Relaxed point defects in YI3 (R-3)

Each is one defect in a periodic cell, named by the atoms that it adds and removes. Nearby atoms may have rearranged, and its site needn't be the most stable one. Unless it was free, the lattice is the bulk crystal's, which may come from another functional.

One I vacancy (I35Y12, charge +1), relaxed in r2SCAN+rVV10:
47
Lattice="3.7467 10.8157 -6.9378 11.24 2.1631 6.9378 11.24 -2.1631 -6.9378" pbc="T T T"
I 12.58 8.778 -12.185
Y 14.73 8.407 -10.187
I 17.387 8.84 -8.841
I 13.691 2.146 -8.678
I 9.98 8.716 -8.679
I 13.673 6.302 -8.535
I 8.667 2.172 -5.255
I 16.091 2.156 -5.275
I 19.992 4.38 -5.251
I 16.267 6.464 -5.252
I 12.44 8.615 -5.261
I 19.907 8.643 -5.251
I 16.279 10.878 -5.251
I 12.478 4.355 -5.206
I 8.769 6.47 -5.234
I 8.787 10.98 -5.15
I 4.851 8.708 -5.15
Y 7.443 0.049 -3.487
Y 7.506 4.344 -3.497
Y 22.455 4.318 -3.51
Y 14.971 4.392 -3.502
Y 3.738 6.376 -3.494
Y 11.218 6.482 -3.462
Y 18.733 6.487 -3.475
Y 11.358 10.764 -3.49
Y 18.736 10.806 -3.488
Y 15.351 0.115 -3.25
I 9.989 -0.009 -1.794
I 13.761 2.168 -1.792
I 17.428 4.348 -1.756
I 2.497 -0.056 -1.712
I 6.302 2.196 -1.724
I 21.335 2.164 -1.71
I 9.946 4.378 -1.715
I 6.194 6.44 -1.742
I 13.697 6.446 -1.719
I 21.191 6.411 -1.726
I 10.069 8.682 -1.727
I 17.564 8.657 -1.719
I 13.784 10.833 -1.726
I 17.699 -0.041 -1.59
I 8.794 2.11 1.712
I 16.25 2.118 1.685
I 12.427 4.326 1.684
I 16.282 6.538 1.658
I 12.516 8.608 1.706
Y 11.278 2.173 3.458

One I vacancy (I35Y12, charge -1), relaxed in r2SCAN+rVV10:
47
Lattice="3.7467 10.8157 -6.9378 11.24 2.1631 6.9378 11.24 -2.1631 -6.9378" pbc="T T T"
I 12.766 8.845 -12.197
Y 15.275 8.8 -10.385
I 13.723 2.249 -8.699
I 13.907 6.585 -8.681
I 10.03 8.693 -8.683
I 17.515 8.57 -8.398
I 15.927 1.997 -5.258
I 8.665 2.199 -5.277
I 12.494 4.426 -5.283
I 5.021 4.417 -5.222
I 20.013 4.381 -5.22
I 8.774 6.448 -5.234
I 16.254 6.375 -5.198
I 19.932 8.629 -5.16
I 5.022 8.684 -5.239
I 12.412 8.673 -5.222
I 8.707 10.826 -5.244
I 16.288 10.878 -5.204
Y 7.586 -0.009 -3.491
Y 14.941 4.232 -3.505
Y 7.486 4.332 -3.493
Y 22.521 4.348 -3.508
Y 11.244 6.511 -3.486
Y 3.781 6.596 -3.46
Y 11.145 10.848 -3.468
Y 14.713 -0.186 -3.431
Y 18.707 6.46 -3.442
Y 18.757 10.837 -3.443
I 10.056 0.067 -1.773
I 13.656 2.144 -1.768
I 9.962 4.382 -1.753
I 17.319 -0.117 -1.725
I 6.345 2.154 -1.739
I 21.348 2.201 -1.714
I 17.412 4.3 -1.748
I 6.249 6.413 -1.701
I 13.709 6.391 -1.741
I 21.196 6.412 -1.717
I 10.04 8.628 -1.713
I 17.546 8.654 -1.708
I 13.674 10.871 -1.741
I 8.744 2.139 1.727
I 16.323 2.085 1.711
I 12.426 4.313 1.694
I 12.538 8.66 1.712
Y 11.219 2.154 3.469
I 13.71 2.143 5.22

One Y vacancy (I36Y11, charge -3), relaxed in r2SCAN+rVV10:
47
Lattice="3.7467 10.8157 -6.9378 11.24 2.1631 6.9378 11.24 -2.1631 -6.9378" pbc="T T T"
I 13.759 2.202 -8.729
I 13.745 6.445 -8.605
I 9.942 8.674 -8.638
I 17.526 8.685 -8.597
I 12.582 0.057 -5.311
I 4.977 8.583 -5.317
I 8.799 10.865 -5.259
I 23.671 10.878 -5.314
I 8.69 2.186 -5.231
I 4.972 4.371 -5.176
I 12.517 4.372 -5.201
I 20.028 4.385 -5.196
I 8.769 6.427 -5.208
I 16.271 6.431 -5.216
I 12.412 8.651 -5.207
I 19.935 8.651 -5.201
I 16.271 10.878 -5.209
I 16.247 2.14 -5.15
Y 7.733 -0.13 -3.459
Y 14.768 -0.135 -3.466
Y 7.42 4.279 -3.474
Y 15.004 4.263 -3.494
Y 22.555 4.344 -3.456
Y 11.231 6.483 -3.475
Y 18.733 6.505 -3.473
Y 3.755 6.76 -3.47
Y 11.197 10.86 -3.473
Y 18.777 10.858 -3.482
I 17.45 -0.01 -1.789
I 6.283 2.127 -1.752
I 9.96 -0.007 -1.654
I 13.821 2.197 -1.684
I 21.311 2.177 -1.731
I 9.944 4.384 -1.728
I 17.453 4.415 -1.695
I 6.242 6.415 -1.708
I 13.721 6.422 -1.743
I 21.203 6.425 -1.72
I 10.06 8.658 -1.724
I 17.553 8.658 -1.739
I 13.691 10.855 -1.73
I 8.797 2.119 1.72
I 12.402 4.298 1.702
I 12.497 8.589 1.688
I 16.268 2.169 1.792
Y 11.237 2.147 3.494
I 13.687 2.087 5.237

One interstitial I atom (I37Y12, charge +1), loosely relaxed in r2SCAN+rVV10:
49
Lattice="3.7467 10.8157 -6.9378 11.24 2.1631 6.9378 11.24 -2.1631 -6.9378" pbc="T T T"
I 12.584 8.527 -12.114
Y 14.993 8.46 -10.261
I 10.098 8.805 -8.72
I 13.575 2.109 -8.571
I 17.511 8.644 -8.595
I 13.65 6.445 -8.536
I 7.884 2.648 -5.558
I 12.745 -0.451 -5.306
I 19.973 4.334 -5.273
I 12.503 4.565 -5.297
I 10.382 1.397 -5.212
I 16.071 2.11 -5.224
I 16.217 6.512 -5.184
I 12.396 8.648 -5.221
I 20 8.59 -5.223
I 16.384 10.801 -5.241
I 8.791 10.905 -5.162
I 8.674 6.58 -5.06
I 4.918 8.495 -5.096
I 4.891 4.34 -5.024
Y 7.696 0.041 -3.615
Y 22.421 4.214 -3.514
Y 14.914 4.343 -3.529
Y 18.725 6.467 -3.508
Y 11.309 10.818 -3.452
Y 18.852 10.773 -3.471
Y 11.228 6.554 -3.413
Y 15.115 -0.006 -3.297
Y 3.575 6.442 -3.317
Y 7.366 4.585 -3.198
I 17.396 4.284 -1.862
I 21.24 2.022 -1.817
I 13.675 2.155 -1.797
I 9.978 4.3 -1.786
I 17.575 -0.032 -1.657
I 6.467 2.115 -1.721
I 21.169 6.322 -1.72
I 13.701 6.411 -1.687
I 17.659 8.628 -1.676
I 13.785 10.784 -1.73
I 10.016 -0.205 -1.624
I 10.088 8.704 -1.647
I 6.019 6.523 -1.473
I 8.836 2.048 1.676
I 16.369 2.051 1.676
I 12.459 4.259 1.692
I 12.486 8.536 1.742
Y 11.318 2.055 3.423
I 13.783 2.065 5.186

One interstitial I atom (I37Y12, charge -1), relaxed in r2SCAN+rVV10:
49
Lattice="3.7467 10.8157 -6.9378 11.24 2.1631 6.9378 11.24 -2.1631 -6.9378" pbc="T T T"
Y 14.76 8.769 -10.47
I 13.688 2.214 -8.793
I 13.758 6.517 -8.722
I 17.237 8.68 -8.645
I 9.895 8.753 -8.611
I 9.417 5.934 -5.61
I 4.153 8.969 -5.633
I 20.024 4.394 -5.29
I 12.506 8.603 -5.295
I 8.671 10.889 -5.284
I 12.479 0.057 -5.182
I 12.845 4.237 -5.214
I 4.988 4.306 -5.184
I 19.928 8.657 -5.197
I 16.234 10.778 -5.205
I 23.504 11.082 -5.236
I 8.573 2.238 -5.118
I 16.325 6.398 -5.121
I 16.343 2.004 -4.914
I 6.869 7.619 -3.952
Y 22.569 4.27 -3.626
Y 11.165 10.734 -3.608
Y 7.457 4.68 -3.456
Y 11.45 6.357 -3.539
Y 3.992 6.645 -3.523
Y 14.898 -0.093 -3.375
Y 7.345 0.157 -3.394
Y 18.817 6.459 -3.442
Y 18.696 10.794 -3.432
Y 15.153 4.246 -3.325
I 21.348 6.364 -1.862
I 13.612 10.791 -1.895
I 21.286 2.154 -1.81
I 10.161 8.529 -1.827
I 17.394 -0.281 -1.662
I 9.853 0.023 -1.69
I 6.274 2.283 -1.678
I 9.974 4.421 -1.749
I 13.825 6.381 -1.665
I 13.821 2.127 -1.622
I 17.624 4.35 -1.615
I 17.624 8.607 -1.635
I 5.802 5.923 -1.122
I 12.404 4.199 1.599
I 12.605 8.538 1.642
I 8.708 2.097 1.662
I 16.114 2.168 1.791
Y 11.177 2.124 3.404
I 13.606 2.085 5.208

One interstitial Y atom (I36Y13, charge +3), loosely relaxed in r2SCAN+rVV10:
49
Lattice="3.7467 10.8157 -6.9378 11.24 2.1631 6.9378 11.24 -2.1631 -6.9378" pbc="T T T"
Y 14.838 8.742 -10.408
I 13.842 6.495 -8.663
I 9.962 8.695 -8.653
I 13.712 2.175 -8.636
I 17.47 8.661 -8.624
I 16.203 2.168 -5.256
I 8.756 6.485 -5.251
I 23.744 10.853 -5.265
I 12.554 -0.097 -5.216
I 8.721 2.14 -5.237
I 5.048 4.426 -5.222
I 12.525 4.351 -5.24
I 19.999 4.391 -5.233
I 16.265 6.449 -5.226
I 4.98 8.647 -5.247
I 12.385 8.646 -5.219
I 19.928 8.641 -5.228
I 8.746 10.83 -5.247
I 16.253 10.866 -5.239
Y 7.441 -0.032 -3.481
Y 14.985 0.172 -3.453
Y 7.495 4.155 -3.488
Y 22.426 4.294 -3.464
Y 15.038 4.36 -3.461
Y 3.585 6.396 -3.466
Y 11.39 6.404 -3.467
Y 7.492 8.652 -3.468
Y 18.726 10.806 -3.497
Y 11.401 10.909 -3.479
Y 18.741 6.499 -3.444
I 17.436 -0.097 -1.725
I 9.952 -0.021 -1.701
I 21.294 2.144 -1.701
I 6.277 2.159 -1.686
I 13.759 2.187 -1.705
I 9.926 4.424 -1.725
I 17.453 4.367 -1.702
I 21.215 6.434 -1.703
I 6.237 6.473 -1.692
I 13.726 6.454 -1.675
I 10.006 8.662 -1.692
I 17.541 8.665 -1.712
I 13.741 10.835 -1.702
I 16.267 2.123 1.699
I 8.768 2.155 1.693
I 12.427 4.341 1.699
I 12.486 8.628 1.696
Y 11.295 2.191 3.46
I 13.72 2.098 5.231

One interstitial Y atom (I36Y13, charge +2, atomic moments summing to 0.6 μB), loosely relaxed in r2SCAN+rVV10:
49
Lattice="3.7467 10.8157 -6.9378 11.24 2.1631 6.9378 11.24 -2.1631 -6.9378" pbc="T T T"
Y 14.908 8.675 -10.4
I 9.967 8.689 -8.667
I 13.714 2.181 -8.644
I 13.827 6.476 -8.648
I 17.461 8.699 -8.607
I 8.766 6.446 -5.272
I 4.96 8.622 -5.285
I 8.77 10.847 -5.272
I 23.769 10.867 -5.254
I 12.565 -0.111 -5.208
I 8.7 2.156 -5.236
I 16.173 2.161 -5.244
I 5.02 4.42 -5.228
I 12.514 4.378 -5.229
I 20.001 4.389 -5.225
I 16.259 6.455 -5.211
I 19.924 8.636 -5.222
I 12.399 8.665 -5.233
I 16.259 10.87 -5.235
Y 7.482 -0.017 -3.479
Y 7.477 4.228 -3.499
Y 14.998 4.344 -3.461
Y 22.44 4.304 -3.465
Y 3.619 6.422 -3.465
Y 11.317 6.47 -3.477
Y 7.494 8.653 -3.47
Y 18.74 10.812 -3.498
Y 11.368 10.885 -3.479
Y 15.002 0.1 -3.443
Y 18.728 6.491 -3.443
I 17.461 -0.09 -1.715
I 9.967 -0.049 -1.71
I 21.301 2.15 -1.705
I 6.305 2.167 -1.698
I 13.781 2.171 -1.704
I 9.915 4.436 -1.734
I 17.447 4.367 -1.707
I 13.698 6.44 -1.688
I 21.207 6.428 -1.704
I 6.215 6.46 -1.67
I 10.028 8.688 -1.655
I 17.544 8.668 -1.718
I 13.736 10.837 -1.708
I 8.767 2.148 1.701
I 16.272 2.122 1.706
I 12.421 4.335 1.703
I 12.49 8.63 1.707
Y 11.28 2.182 3.461
I 13.72 2.1 5.221

I in place of one Y atom (I37Y11, charge +2), relaxed in r2SCAN+rVV10:
48
Lattice="3.7467 10.8157 -6.9378 11.24 2.1631 6.9378 11.24 -2.1631 -6.9378" pbc="T T T"
I 12.585 8.686 -12.069
I 15 8.644 -10.28
I 9.971 8.685 -8.682
I 13.634 2.183 -8.629
I 13.798 6.503 -8.586
I 17.446 8.68 -8.541
I 19.834 8.641 -5.353
I 16.099 2.13 -5.273
I 5.059 4.415 -5.268
I 12.525 4.423 -5.317
I 19.985 4.37 -5.28
I 8.706 2.12 -5.202
I 16.247 6.431 -5.231
I 8.76 6.471 -5.228
I 12.455 8.639 -5.222
I 8.745 10.87 -5.172
I 16.27 10.899 -5.219
I 12.49 -0.091 -5.111
I 4.949 8.703 -5.115
Y 7.538 4.346 -3.493
Y 14.969 4.345 -3.473
Y 22.424 4.329 -3.535
Y 11.238 6.498 -3.468
Y 18.706 6.464 -3.493
Y 11.29 10.789 -3.493
Y 18.72 10.808 -3.484
Y 15.114 0.048 -3.409
Y 7.395 0.066 -3.434
Y 3.737 6.339 -3.439
I 17.452 4.34 -1.754
I 21.188 6.469 -1.782
I 17.556 -0.033 -1.712
I 6.292 2.204 -1.707
I 13.788 2.152 -1.726
I 21.267 2.177 -1.743
I 9.987 4.346 -1.745
I 6.197 6.416 -1.717
I 13.698 6.426 -1.71
I 10.069 8.667 -1.724
I 17.533 8.662 -1.737
I 13.731 10.892 -1.713
I 9.982 -0.083 -1.619
I 8.825 2.05 1.61
I 16.31 2.094 1.673
I 12.461 4.344 1.718
I 12.552 8.657 1.744
Y 11.264 2.191 3.466
I 13.739 2.122 5.213

I in place of one Y atom (I37Y11, charge -2), relaxed in r2SCAN+rVV10:
48
Lattice="3.7467 10.8157 -6.9378 11.24 2.1631 6.9378 11.24 -2.1631 -6.9378" pbc="T T T"
I 13.803 2.177 -8.777
I 13.835 6.418 -8.661
I 17.361 8.716 -8.675
I 9.883 8.749 -8.518
I 12.756 0.377 -5.357
I 5.193 8.444 -5.319
I 19.752 8.682 -5.27
I 8.72 2.142 -5.226
I 5.043 4.303 -5.185
I 12.579 4.424 -5.213
I 20.057 4.433 -5.229
I 8.818 6.366 -5.198
I 16.302 6.406 -5.218
I 12.432 8.637 -5.162
I 8.78 10.881 -5.151
I 16.268 10.899 -5.163
I 10.467 -1.434 -5.068
I 16.212 2.103 -5.129
I 23.013 10.1 -4.98
Y 7.464 4.238 -3.456
Y 15.031 4.29 -3.462
Y 22.586 4.38 -3.505
Y 3.856 6.688 -3.482
Y 7.845 -0.201 -3.432
Y 11.241 6.457 -3.433
Y 18.745 6.496 -3.447
Y 11.241 10.814 -3.433
Y 18.761 10.905 -3.415
Y 14.917 -0.112 -3.283
I 6.353 2.042 -1.773
I 21.278 2.258 -1.788
I 21.276 6.51 -1.788
I 2.428 0 -1.672
I 17.496 -0.036 -1.681
I 9.986 4.322 -1.718
I 17.499 4.382 -1.692
I 6.285 6.337 -1.661
I 13.751 6.421 -1.726
I 10.065 8.641 -1.684
I 17.567 8.657 -1.727
I 13.708 10.915 -1.662
I 13.865 2.214 -1.616
I 9.898 -0.024 -1.446
I 12.658 8.474 1.595
I 12.41 4.298 1.689
I 8.741 2.147 1.787
I 16.36 2.136 1.819
Y 11.228 2.187 3.491

I in place of one Y atom (I37Y11, charge -4), loosely relaxed in r2SCAN+rVV10:
48
Lattice="3.7467 10.8157 -6.9378 11.24 2.1631 6.9378 11.24 -2.1631 -6.9378" pbc="T T T"
I 15.718 9.122 -10.485
I 13.587 6.263 -8.734
I 9.788 8.782 -8.493
I 18.266 8.663 -7.984
I 13.172 0.771 -5.826
I 4.899 8.303 -5.654
I 8.688 2.138 -5.16
I 19.99 4.388 -5.237
I 12.581 4.521 -5.249
I 8.793 6.4 -5.23
I 16.305 6.432 -5.155
I 12.362 8.699 -5.159
I 8.674 10.803 -5.181
I 16.212 10.775 -5.167
I 23.451 10.905 -5.238
I 16.558 2.225 -5.039
I 20.206 8.61 -4.792
Y 22.516 4.276 -3.559
Y 3.701 6.687 -3.642
Y 15.036 4.162 -3.523
Y 7.39 4.3 -3.499
Y 11.256 6.489 -3.461
Y 14.478 -0.329 -3.396
Y 7.53 -0.079 -3.396
Y 18.749 6.429 -3.388
Y 18.704 10.811 -3.424
Y 11.071 10.9 -3.41
I 2.597 4.249 -2.165
I 17.497 0.105 -1.809
I 6.127 2.239 -1.755
I 6.187 6.512 -1.845
I 13.719 2.156 -1.717
I 21.33 2.151 -1.727
I 9.894 4.386 -1.745
I 13.732 6.35 -1.741
I 10.115 8.597 -1.685
I 17.527 8.584 -1.729
I 13.606 10.849 -1.73
I 17.429 4.39 -1.608
I 21.233 6.238 -1.641
I 9.561 0.123 -1.408
I 12.302 4.196 1.6
I 16.264 6.47 1.639
I 12.42 8.518 1.563
I 8.722 2.131 1.773
I 16.113 2.161 1.829
Y 11.172 2.097 3.48
I 13.595 2.072 5.25

I in place of one Y atom (I37Y11, charge +1, atomic moments summing to 0.7 μB), relaxed in r2SCAN+rVV10:
48
Lattice="3.7467 10.8157 -6.9378 11.24 2.1631 6.9378 11.24 -2.1631 -6.9378" pbc="T T T"
I 14.987 8.586 -10.33
I 13.763 6.483 -8.651
I 9.929 8.731 -8.679
I 13.632 2.21 -8.606
I 17.771 8.718 -8.392
I 23.487 10.897 -5.395
I 16.053 2.106 -5.258
I 5.067 4.401 -5.265
I 12.526 4.439 -5.292
I 19.991 4.408 -5.271
I 8.681 2.165 -5.247
I 16.26 6.448 -5.233
I 8.775 6.472 -5.215
I 12.448 8.641 -5.244
I 19.922 8.67 -5.221
I 8.791 10.907 -5.17
I 16.246 10.87 -5.222
I 12.506 -0.162 -5.064
I 4.979 8.672 -5.105
Y 7.371 -0.002 -3.592
Y 7.543 4.33 -3.473
Y 14.979 4.334 -3.492
Y 22.428 4.33 -3.513
Y 11.251 6.509 -3.466
Y 18.713 6.491 -3.476
Y 11.306 10.801 -3.485
Y 18.688 10.828 -3.468
Y 3.742 6.351 -3.445
Y 15.102 -0.003 -3.309
I 9.955 -0.163 -1.758
I 17.458 4.344 -1.76
I 2.459 -0.042 -1.69
I 17.617 0.009 -1.725
I 6.383 2.156 -1.704
I 13.796 2.196 -1.705
I 21.281 2.177 -1.738
I 10 4.367 -1.729
I 6.194 6.393 -1.697
I 13.72 6.431 -1.724
I 21.193 6.464 -1.749
I 10.1 8.675 -1.709
I 17.532 8.66 -1.711
I 13.752 10.861 -1.716
I 8.828 2.063 1.636
I 16.135 2.181 1.687
I 12.44 4.341 1.719
I 12.553 8.608 1.72
Y 11.248 2.176 3.467

I in place of one Y atom (I37Y11, charge -1, atomic moments summing to 0.7 μB), relaxed in r2SCAN+rVV10:
48
Lattice="3.7467 10.8157 -6.9378 11.24 2.1631 6.9378 11.24 -2.1631 -6.9378" pbc="T T T"
I 13.745 2.151 -8.732
I 17.314 8.793 -8.664
I 13.769 6.405 -8.644
I 9.912 8.762 -8.541
I 12.712 0.423 -5.34
I 19.761 8.687 -5.27
I 10.439 -1.395 -5.162
I 16.192 2.122 -5.151
I 8.727 2.164 -5.243
I 20.031 4.438 -5.238
I 12.586 4.466 -5.235
I 8.805 6.405 -5.173
I 16.305 6.444 -5.215
I 5.107 8.523 -5.155
I 12.431 8.646 -5.17
I 16.29 10.891 -5.169
I 5.063 4.314 -5.147
I 8.756 10.892 -5.147
I 23.051 10.038 -4.976
Y 7.819 -0.213 -3.521
Y 15.033 4.324 -3.463
Y 22.535 4.351 -3.515
Y 7.516 4.258 -3.434
Y 11.259 6.485 -3.424
Y 18.741 6.508 -3.435
Y 3.82 6.584 -3.417
Y 11.237 10.815 -3.441
Y 18.764 10.904 -3.409
Y 14.936 -0.059 -3.297
I 6.497 1.99 -1.753
I 21.206 2.217 -1.83
I 21.269 6.495 -1.782
I 2.436 0.005 -1.671
I 17.503 -0.027 -1.691
I 10.031 4.324 -1.715
I 17.496 4.389 -1.695
I 13.766 6.451 -1.721
I 10.062 8.655 -1.68
I 17.579 8.688 -1.689
I 13.707 10.91 -1.666
I 13.859 2.246 -1.628
I 6.26 6.301 -1.616
I 9.989 -0.212 -1.527
I 12.666 8.438 1.616
I 8.791 2.074 1.704
I 12.418 4.291 1.695
I 16.384 2.133 1.797
Y 11.237 2.168 3.478

I in place of one Y atom (I37Y11, charge -3, atomic moments summing to 0.7 μB), relaxed in r2SCAN+rVV10:
48
Lattice="3.7467 10.8157 -6.9378 11.24 2.1631 6.9378 11.24 -2.1631 -6.9378" pbc="T T T"
I 13.818 2.202 -8.828
I 17.342 8.764 -8.796
I 13.846 6.401 -8.652
I 9.828 8.799 -8.437
I 13.023 0.456 -5.48
I 19.436 8.604 -5.416
I 5.205 8.48 -5.323
I 8.734 2.148 -5.217
I 5.051 4.314 -5.184
I 12.577 4.421 -5.188
I 20.05 4.436 -5.229
I 8.821 6.352 -5.182
I 16.216 6.399 -5.203
I 8.861 10.898 -5.168
I 10.327 -1.433 -5.068
I 12.438 8.639 -5.12
I 16.254 10.92 -5.146
I 16.479 2.2 -5.009
I 22.682 9.895 -4.814
Y 7.915 -0.35 -3.514
Y 22.591 4.399 -3.523
Y 18.691 6.495 -3.464
Y 3.866 6.71 -3.508
Y 18.824 10.872 -3.459
Y 14.946 -0.058 -3.384
Y 7.465 4.193 -3.441
Y 15.033 4.265 -3.44
Y 11.238 6.454 -3.421
Y 11.254 10.836 -3.387
I 21.268 6.571 -1.865
I 6.38 2.012 -1.786
I 21.316 2.292 -1.778
I 2.472 -0.029 -1.692
I 9.988 4.32 -1.701
I 6.285 6.34 -1.678
I 13.743 6.413 -1.711
I 10.057 8.639 -1.677
I 17.579 8.673 -1.727
I 17.5 -0.054 -1.639
I 13.861 2.2 -1.619
I 17.474 4.454 -1.618
I 13.721 10.932 -1.62
I 9.863 -0.045 -1.409
I 12.686 8.453 1.56
I 12.407 4.295 1.691
I 8.784 2.138 1.82
I 16.364 2.156 1.812
Y 11.256 2.193 3.535

Y in place of one I atom (I35Y13, charge +2), relaxed in r2SCAN+rVV10:
48
Lattice="3.7467 10.8157 -6.9378 11.24 2.1631 6.9378 11.24 -2.1631 -6.9378" pbc="T T T"
I 12.64 8.752 -12.239
Y 15.094 8.753 -10.488
I 13.841 6.52 -8.767
I 13.673 2.209 -8.688
I 10.047 8.578 -8.674
I 17.4 8.567 -8.55
Y 12.227 1.442 -5.891
I 15.502 1.953 -5.424
I 12.437 4.526 -5.37
I 16.196 6.286 -5.265
I 5.043 8.705 -5.28
I 5.077 4.323 -5.187
I 19.946 4.271 -5.182
I 8.766 6.459 -5.225
I 19.89 8.553 -5.234
I 12.411 8.703 -5.171
I 8.763 10.869 -5.249
I 16.294 10.857 -5.184
I 9.089 2.096 -5.14
Y 22.426 4.367 -3.558
Y 3.859 6.593 -3.553
Y 18.638 6.439 -3.476
Y 18.803 10.752 -3.476
Y 11.21 10.916 -3.45
Y 14.767 -0.223 -3.434
Y 7.548 -0.127 -3.435
Y 14.901 4.286 -3.432
Y 7.546 4.357 -3.449
Y 11.133 6.66 -3.372
I 13.446 2.11 -1.944
I 17.303 0.039 -1.791
I 6.426 2.124 -1.767
I 17.381 4.212 -1.785
I 2.6 -0.099 -1.68
I 9.992 -0.112 -1.679
I 9.986 4.433 -1.692
I 6.22 6.379 -1.678
I 13.678 6.415 -1.74
I 21.144 6.396 -1.731
I 17.533 8.614 -1.722
I 13.664 10.909 -1.652
I 9.999 8.769 -1.642
I 21.666 2.248 -1.34
I 16.36 2.075 1.716
I 12.572 8.581 1.707
I 12.458 4.306 1.81
I 8.839 2.236 1.857
Y 11.35 2.087 3.556

Y in place of one I atom (I35Y13, charge +4), loosely relaxed in r2SCAN+rVV10:
48
Lattice="3.7467 10.8157 -6.9378 11.24 2.1631 6.9378 11.24 -2.1631 -6.9378" pbc="T T T"
I 12.721 8.791 -12.146
Y 14.84 8.406 -10.097
I 13.563 2.043 -8.692
I 17.469 8.724 -8.717
I 10.007 8.589 -8.551
I 13.684 6.268 -8.532
Y 11.05 2.438 -6.977
I 19.867 4.301 -5.278
I 8.633 2.143 -5.246
I 15.981 2.066 -5.241
I 5.028 4.293 -5.155
I 12.466 4.343 -5.175
I 8.755 6.423 -5.194
I 16.087 6.363 -5.25
I 12.448 8.589 -5.182
I 19.945 8.573 -5.217
I 16.357 10.747 -5.233
I 4.947 8.711 -5.116
I 8.836 10.949 -5.112
Y 18.521 6.494 -3.605
Y 3.808 6.462 -3.529
Y 18.796 10.747 -3.424
Y 11.391 10.798 -3.441
Y 7.474 -0.154 -3.321
Y 15.048 4.24 -3.341
Y 7.463 4.421 -3.339
Y 11.124 6.616 -3.322
Y 15.378 0.001 -3.156
I 21.316 6.555 -1.976
I 2.539 -0.073 -1.682
I 10.058 -0.017 -1.734
I 6.379 2.129 -1.7
I 13.738 2.073 -1.738
I 21.297 2.297 -1.737
I 9.976 4.337 -1.713
I 17.52 4.336 -1.709
I 13.682 6.36 -1.727
I 17.598 8.578 -1.669
I 6.115 6.41 -1.601
I 10.032 8.752 -1.623
I 13.824 10.855 -1.647
I 17.747 -0.042 -1.52
I 12.588 8.634 1.629
I 12.573 4.179 1.652
I 16.37 2.031 1.755
I 8.871 2.165 1.807
Y 11.241 6.398 2.987
Y 11.394 1.98 3.432

Y in place of one I atom (I35Y13, charge -2, atomic moments summing to 1.1 μB), relaxed in r2SCAN+rVV10:
48
Lattice="3.7467 10.8157 -6.9378 11.24 2.1631 6.9378 11.24 -2.1631 -6.9378" pbc="T T T"
I 12.836 8.984 -12.401
Y 15.263 8.641 -10.588
I 10.13 8.625 -8.756
I 13.863 6.553 -8.675
I 17.575 8.657 -8.705
I 10 4.231 -8.586
I 13.708 2.046 -8.278
Y 11.86 -0.273 -6.993
I 8.863 10.81 -5.306
I 8.755 2.228 -5.179
I 16.213 2.189 -5.224
I 20.069 4.43 -5.165
I 12.507 4.508 -5.233
I 8.774 6.479 -5.16
I 16.306 6.494 -5.169
I 4.899 8.356 -5.164
I 12.466 8.7 -5.173
I 19.914 8.714 -5.16
I 4.991 4.247 -5.02
I 16.26 10.967 -5.023
Y 14.653 -0.097 -3.863
Y 14.99 4.33 -3.5
Y 11.277 10.953 -3.453
Y 7.615 -0.006 -3.449
Y 7.504 4.381 -3.384
Y 18.817 6.508 -3.431
Y 11.248 6.587 -3.413
Y 18.691 10.891 -3.362
Y 22.585 4.069 -3.254
Y 3.572 6.326 -3.267
I 17.221 -0.034 -1.878
I 13.667 2.106 -1.945
I 10.119 -0.103 -1.804
I 20.626 2.256 -1.829
I 10.003 4.438 -1.673
I 17.364 4.45 -1.663
I 13.714 6.417 -1.68
I 10.069 8.735 -1.694
I 6.477 2.122 -1.633
I 6.205 6.427 -1.645
I 17.616 8.643 -1.625
I 13.666 10.854 -1.642
I 2.641 -0.061 -1.42
I 8.92 2.136 1.772
I 16.351 2.123 1.786
I 12.549 4.266 1.785
I 12.452 8.494 1.884
Y 11.342 2.369 3.822

Y in place of one I atom (I35Y13, charge -4), relaxed in r2SCAN+rVV10:
48
Lattice="3.7467 10.8157 -6.9378 11.24 2.1631 6.9378 11.24 -2.1631 -6.9378" pbc="T T T"
Y 15.027 9.086 -10.845
I 17.355 8.815 -8.933
I 13.873 6.641 -8.766
I 10.062 8.695 -8.767
I 13.922 2.152 -8.339
Y 11.973 1.428 -5.834
I 12.314 4.556 -5.477
I 8.978 2.288 -5.354
I 16.253 6.281 -5.28
I 19.823 8.54 -5.285
I 4.833 8.65 -5.281
I 8.711 10.92 -5.269
I 16.636 2.106 -5.191
I 4.971 4.34 -5.16
I 8.661 6.504 -5.151
I 12.343 8.708 -5.23
I 23.565 10.674 -5.17
I 16.288 10.9 -5.123
I 20.138 4.213 -4.966
Y 14.61 0.258 -3.84
Y 14.751 3.95 -3.764
Y 7.667 0.169 -3.556
Y 7.497 4.109 -3.491
Y 18.667 6.355 -3.461
Y 11.16 6.545 -3.471
Y 18.836 10.794 -3.504
Y 11.107 10.892 -3.456
Y 3.732 6.549 -3.38
Y 22.592 4.08 -3.047
I 13.709 6.319 -1.933
I 17.247 -0.06 -1.79
I 17.28 4.327 -1.765
I 6.3 6.421 -1.795
I 17.567 8.624 -1.755
I 13.619 10.779 -1.758
I 10.008 -0.003 -1.698
I 6.265 2.088 -1.677
I 9.983 4.353 -1.734
I 21.152 6.477 -1.736
I 9.978 8.669 -1.692
I 2.59 -0.167 -1.646
I 13.76 2.159 -1.591
I 21.743 1.896 -1.047
I 16.313 2.145 1.711
I 8.844 2.149 1.827
I 12.508 4.322 1.843
I 12.525 8.368 1.886
Y 11.284 2.262 3.635
